Relaxed structures: Ir(001) on ThO2(110) (fluorite structure)

The metal film is strained to fit the substrate, and the learned potential PET-MAD placed it. DFT then relaxed the substrate's upper half and the film's two nearest planes, with the rest of the film rigid.

The substrate's slab alone (20 O and 10 Th atoms), relaxed in r2SCAN+rVV10:
30
Lattice="0 5.5869 0 -7.901 0 0 0 0 27.0917" pbc="T T F"
O -5.926 1.315 5.5
O -1.975 1.315 5.5
O -5.926 4.272 5.5
O -1.975 4.272 5.5
Th -7.9 0.001 5.588
Th -3.95 0.001 5.588
Th -5.925 2.794 7.338
Th -1.975 2.794 7.338
O -3.95 1.381 7.403
O 0 1.381 7.403
O -3.95 4.206 7.403
O 0 4.206 7.403
Th -3.951 0 9.384
Th 0 0 9.384
O -5.926 1.397 9.384
O -1.975 1.397 9.384
O -5.926 4.19 9.384
O -1.975 4.19 9.384
O -3.95 1.381 11.366
O 0.001 1.381 11.366
Th -5.925 2.794 11.431
Th -1.975 2.794 11.431
O -3.95 4.206 11.367
O 0 4.206 11.367
Th -7.9 0.001 13.182
Th -3.949 0.001 13.182
O -5.926 1.317 13.27
O -1.975 1.317 13.27
O -5.926 4.273 13.27
O -1.975 4.273 13.27

The strained film alone (24 Ir atoms), relaxed in r2SCAN+rVV10:
24
Lattice="0 5.5869 0 -7.901 0 0 0 0 27.0917" pbc="T T F"
Ir -6.083 2.161 15.543
Ir -3.45 2.161 15.543
Ir -0.816 2.161 15.543
Ir -6.083 4.954 15.543
Ir -3.45 4.954 15.543
Ir -0.816 4.954 15.543
Ir -7.399 0.764 17.361
Ir -4.766 0.764 17.361
Ir -2.132 0.764 17.361
Ir -7.399 3.557 17.361
Ir -4.766 3.557 17.361
Ir -2.132 3.557 17.361
Ir -6.082 2.162 19.295
Ir -3.449 2.162 19.295
Ir -0.815 2.162 19.295
Ir -6.082 4.955 19.295
Ir -3.449 4.955 19.295
Ir -0.815 4.955 19.295
Ir -7.399 0.765 21.212
Ir -4.765 0.765 21.212
Ir -2.132 0.765 21.212
Ir -7.399 3.559 21.212
Ir -4.765 3.559 21.212
Ir -2.132 3.559 21.212
